Relaxed structures from a DFT study of these cases:
- the (211) surface of Rh (Fm-3m)
- the (111) surface of Rh (Fm-3m)

They can include metastable forms and reference structures, such as a clean host or a free molecule. Learned potentials proposed many of the starting structures, and made any amorphous part.

A slab (Rh7), relaxed in rev-vdW-DF2 with the first atom held:
7
Lattice="2.6951 0 0 -1.3475 2.334 0 0 0 27" pbc="T T F"
Rh 0 1.556 12.602
Rh -0.001 1.556 6.046
Rh 1.347 0.778 8.207
Rh 2.694 0 10.391
Rh 1.349 0.778 14.812
Rh 0.001 0 16.997
Rh 0 1.555 19.157

A slab (Rh17), relaxed in rev-vdW-DF2 with the first 3 atoms held:
17
Lattice="2.6951 0 0 0 6.6015 0 0 0 26" pbc="T T F"
Rh 1.348 4.401 11.446
Rh 0 0 12.224
Rh 1.348 2.2 13.002
Rh 0 2.254 6.128
Rh 1.347 4.411 6.85
Rh 0 6.595 7.512
Rh 1.348 2.192 8.36
Rh 0 4.42 9.142
Rh 1.348 0.005 9.883
Rh 0 2.195 10.665
Rh 0 4.406 13.783
Rh 1.347 6.597 14.565
Rh 0 2.181 15.306
Rh 1.347 4.41 16.088
Rh 2.695 0.007 16.936
Rh 1.347 2.19 17.597
Rh 0 4.348 18.32
